Relaxed point defects in Si9N6O4 (Cm)

Each is one defect in a periodic cell, named by the atoms that it adds and removes. Nearby atoms may have rearranged, and its site needn't be the most stable one. Unless it was free, the lattice is the bulk crystal's, which may come from another functional.

One N vacancy (N95O64Si144, net moment 1 μB), relaxed in r2SCAN:
303
Lattice="-8.3139 0 -7.283 -5.9078 0 -18.2283 -0.4377 -36.7454 -3.6467" pbc="T T T"
Si -13.926 -33.899 -27.119
Si -13.955 -30.747 -27.138
Si -13.793 -25.03 -27.06
N -13.355 -30.324 -25.569
N -13.309 -34.273 -25.547
N -13.314 -25.296 -25.419
O -12.218 -36.739 -25.334
Si -11.843 -35.16 -25.298
Si -11.893 -29.437 -25.316
O -12.253 -27.841 -25.308
Si -11.884 -26.249 -25.215
Si -12.368 -17.348 -24.841
N -12.2 -11.201 -24.51
N -11.274 -29.851 -23.755
N -11.23 -34.768 -23.728
N -11.2 -25.884 -23.65
O -9.837 -23.433 -23.65
Si -10.699 -22.07 -23.555
Si -9.765 -33.876 -23.483
O -10.126 -32.292 -23.532
Si -9.793 -30.701 -23.503
Si -9.701 -25.04 -23.451
O -12.196 -22.674 -23.452
Si -13.481 -2.84 -23.466
N -10.124 -10.852 -22.7
Si -12.251 -35.155 -22.388
Si -12.284 -29.477 -22.408
Si -12.024 -17.403 -22.366
Si -12.212 -26.318 -22.309
O -12.177 -36.735 -22.017
O -12.175 -27.911 -22.031
N -9.151 -34.262 -21.911
N -9.187 -30.294 -21.932
N -9.093 -25.349 -21.85
N -12.892 -6.42 -21.91
N -12.863 -2.463 -21.895
Si -10.07 -20.737 -21.76
Si -10.156 -16.111 -21.768
O -8.061 -36.735 -21.717
Si -7.689 -35.155 -21.664
Si -7.709 -29.425 -21.669
Si -11.424 -7.305 -21.652
O -8.027 -27.828 -21.649
Si -7.624 -26.249 -21.58
Si -11.371 -10.479 -21.56
O -11.766 -8.899 -21.634
Si -11.4 -1.573 -21.646
Si -11.933 -19.439 -21.161
Si -8.208 -17.33 -21.219
N -11.816 -34.26 -20.98
N -11.846 -30.376 -21.003
N -11.746 -25.549 -20.86
N -8.044 -11.208 -20.87
Si -10.171 -33.879 -20.571
Si -10.194 -30.718 -20.59
Si -10.143 -25.04 -20.505
O -10.086 -32.296 -20.219
N -7.073 -34.793 -20.088
N -7.106 -29.87 -20.113
O -10.353 -23.465 -20.112
N -10.814 -6.877 -20.092
N -10.784 -1.949 -20.074
N -6.987 -25.871 -20.014
Si -9.491 -22.097 -19.961
Si -6.496 -22.095 -19.963
O -9.388 -13.321 -19.974
N -10.749 -10.857 -19.986
O -6.011 -32.326 -19.862
Si -10.255 -14.685 -19.923
O -7.991 -22.711 -19.841
O -11.754 -14.08 -19.839
Si -9.258 -11.714 -19.762
Si -9.344 -6.003 -19.834
O -9.712 -4.421 -19.845
Si -9.323 -2.844 -19.823
N -9.738 -34.773 -19.16
N -9.766 -29.824 -19.18
N -9.637 -25.897 -19.106
N -5.967 -10.855 -19.059
Si -8.114 -29.476 -18.769
Si -7.86 -17.391 -18.757
Si -11.83 -7.259 -18.75
Si -8.096 -35.159 -18.745
Si -8.01 -26.315 -18.692
Si -11.772 -10.419 -18.663
Si -11.808 -1.571 -18.735
O -8.029 -36.737 -18.364
O -7.979 -27.908 -18.404
O -11.726 -8.827 -18.377
N -8.736 -6.423 -18.268
N -8.706 -2.462 -18.253
N -8.673 -11.397 -18.155
Si -5.905 -20.764 -18.143
Si -9.688 -20.659 -18.135
Si -5.988 -16.114 -18.135
Si -9.655 -16.04 -18.131
Si -10.966 -35.164 -18.007
Si -10.992 -29.433 -18.028
Si -10.875 -26.273 -17.966
O -7.607 -8.899 -17.994
Si -7.266 -7.304 -18.011
Si -7.244 -1.569 -18.009
Si -7.214 -10.478 -17.92
Si -7.753 -19.431 -17.581
N -7.698 -30.372 -17.357
N -7.663 -34.255 -17.339
N -11.4 -6.361 -17.344
N -11.372 -2.467 -17.325
N -7.582 -25.529 -17.24
Si -6.017 -33.88 -16.927
Si -6.051 -30.723 -16.94
Si -9.751 -6.013 -16.927
Si -9.728 -2.852 -16.915
Si -6.021 -25.002 -16.797
Si -9.728 -11.712 -16.821
O -5.939 -32.299 -16.564
O -9.647 -4.434 -16.557
N -10.394 -29.824 -16.451
N -10.352 -34.783 -16.435
N -10.204 -25.946 -16.404
O -6.243 -23.439 -16.379
O -9.941 -13.291 -16.445
N -6.657 -6.875 -16.45
N -6.627 -1.94 -16.434
O -8.929 -23.436 -16.335
Si -9.786 -22.069 -16.294
Si -5.381 -22.066 -16.282
Si -9.106 -14.679 -16.316
Si -6.094 -14.682 -16.296
O -5.237 -13.312 -16.35
N -6.592 -10.852 -16.345
Si -8.896 -33.877 -16.186
O -9.298 -32.301 -16.211
Si -8.929 -30.717 -16.197
O -7.599 -14.093 -16.218
Si -5.188 -5.999 -16.193
O -5.555 -4.417 -16.208
Si -8.778 -25.038 -16.13
Si -5.102 -11.709 -16.122
N -5.582 -34.774 -15.517
N -5.621 -29.817 -15.537
N -9.326 -6.915 -15.52
N -9.293 -1.961 -15.504
N -5.527 -25.877 -15.4
N -9.249 -10.857 -15.406
Si -7.422 -19.361 -15.111
Si -7.674 -7.257 -15.109
Si -7.652 -1.572 -15.091
Si -7.616 -10.418 -15.023
O -7.574 -8.826 -14.736
N -8.273 -34.253 -14.614
N -8.313 -30.297 -14.636
N -8.218 -25.343 -14.513
Si -9.199 -20.732 -14.491
Si -5.564 -20.639 -14.453
Si -9.285 -16.108 -14.479
Si -5.487 -16.013 -14.49
N -4.517 -11.4 -14.514
O -7.196 -36.736 -14.413
Si -6.815 -35.156 -14.367
Si -6.837 -29.429 -14.371
Si -10.525 -1.576 -14.354
O -7.165 -27.835 -14.337
Si -6.762 -26.259 -14.252
Si -7.339 -17.328 -13.925
N -7.242 -6.361 -13.702
N -7.215 -2.471 -13.685
N -7.167 -11.201 -13.576
Si -9.303 -33.865 -13.281
Si -9.339 -30.69 -13.303
Si -5.593 -6.013 -13.285
Si -5.57 -2.852 -13.273
Si -9.305 -25.041 -13.209
Si -5.572 -11.71 -13.178
O -9.266 -32.275 -12.946
O -5.488 -4.434 -12.913
N -6.197 -34.787 -12.794
N -6.229 -29.871 -12.815
O -9.534 -23.467 -12.819
O -5.787 -13.286 -12.79
N -9.938 -6.878 -12.798
N -9.909 -1.952 -12.781
N -6.129 -25.899 -12.677
O -4.78 -23.448 -12.694
Si -8.668 -22.097 -12.679
Si -4.945 -14.671 -12.665
O -8.517 -13.312 -12.7
O -5.123 -32.32 -12.564
Si -4.757 -30.739 -12.558
O -7.172 -22.716 -12.583
Si -5.673 -22.104 -12.634
Si -9.378 -14.679 -12.637
O -8.835 -4.422 -12.553
Si -4.734 -33.896 -12.542
Si -8.383 -11.709 -12.471
Si -8.469 -6.004 -12.541
Si -8.447 -2.845 -12.53
Si -4.637 -25.048 -12.441
N -8.863 -34.751 -11.866
N -8.899 -29.817 -11.887
N -5.169 -6.918 -11.879
N -5.137 -1.956 -11.863
N -8.782 -25.867 -11.771
N -5.091 -10.853 -11.765
Si -7.224 -35.156 -11.455
Si -7.246 -29.491 -11.474
Si -6.98 -17.405 -11.462
Si -3.303 -19.441 -11.403
Si -7.139 -26.329 -11.347
O -7.165 -36.735 -11.082
O -7.14 -27.927 -11.093
N -4.118 -34.281 -10.973
N -4.149 -30.318 -10.99
N -7.86 -6.425 -10.975
N -7.83 -2.465 -10.959
N -7.799 -11.4 -10.863
O -3.003 -27.841 -10.768
N -4.034 -25.362 -10.843
Si -5.086 -20.851 -10.775
Si -8.844 -20.651 -10.847
Si -5.116 -16.119 -10.838
Si -8.758 -16.023 -10.843
O -6.731 -8.9 -10.698
Si -6.39 -7.306 -10.717
Si -6.37 -1.568 -10.714
Si -6.338 -10.48 -10.625
Si -6.896 -19.446 -10.273
Si -3.189 -17.366 -10.269
N -6.821 -30.399 -10.074
N -6.784 -34.268 -10.043
N -6.617 -25.632 -9.85
N -3.01 -11.204 -9.934
Si -5.172 -30.738 -9.655
Si -5.139 -33.893 -9.635
Si -8.875 -6.015 -9.634
Si -8.852 -2.856 -9.622
O -5.053 -32.313 -9.28
Si -4.962 -25.23 -9.337
O -8.769 -4.437 -9.264
O -7.997 -23.435 -9.162
N -5.781 -6.876 -9.157
N -5.717 -10.858 -9.052
N -5.752 -1.941 -9.14
Si -8.219 -14.674 -9.022
Si -5.217 -14.684 -8.995
O -4.352 -13.319 -9.05
O -2.966 -22.673 -8.941
Si -4.511 -22.206 -8.924
O -6.716 -14.078 -8.921
Si -4.313 -6 -8.9
O -4.681 -4.418 -8.915
Si -4.292 -2.841 -8.889
O -5.215 -23.676 -8.812
Si -4.225 -11.713 -8.828
N -4.705 -34.783 -8.224
N -4.77 -29.839 -8.247
N -8.451 -6.917 -8.227
N -8.419 -1.964 -8.211
Si -3.133 -29.426 -7.856
Si -3.076 -26.23 -7.905
Si -3.061 -35.164 -7.811
Si -6.543 -19.377 -7.815
Si -2.841 -17.391 -7.811
Si -6.798 -7.258 -7.816
Si -6.779 -1.572 -7.801
Si -6.741 -10.419 -7.73
O -3.203 -27.823 -7.593
O -6.695 -8.828 -7.444
N -3.704 -6.42 -7.334
N -3.674 -2.465 -7.318
Si -4.68 -20.659 -7.179
Si -4.618 -16.019 -7.188
N -3.641 -11.399 -7.22
O -2.576 -8.899 -7.062
Si -2.234 -7.304 -7.077
O -2.589 0.003 -7.119
Si -2.182 -10.479 -6.985
Si -2.741 -19.429 -6.632
N -2.628 -34.266 -6.406
N -2.666 -30.278 -6.428
N -2.613 -25.521 -6.391
N -6.367 -6.361 -6.409
N -6.34 -2.466 -6.391
Si -4.719 -6.013 -5.992
Si -4.696 -2.852 -5.98
Si -4.697 -11.709 -5.885
O -4.616 -4.435 -5.62
O -4.911 -13.285 -5.5
Si -4.072 -14.67 -5.368
N -1.56 -10.852 -5.41
O -2.565 -14.083 -5.252
N -4.294 -6.917 -4.586
N -4.262 -1.96 -4.569
Si -2.397 -19.364 -4.176
Si -2.642 -7.259 -4.174
Si -2.619 -1.577 -4.158
Si -2.584 -10.419 -4.087
O -2.538 -8.828 -3.797
O -2.549 0.003 -3.79
N -2.21 -6.362 -2.767
N -2.183 -2.474 -2.749
Si -0.539 -11.714 -2.244
O -0.751 -13.291 -1.862
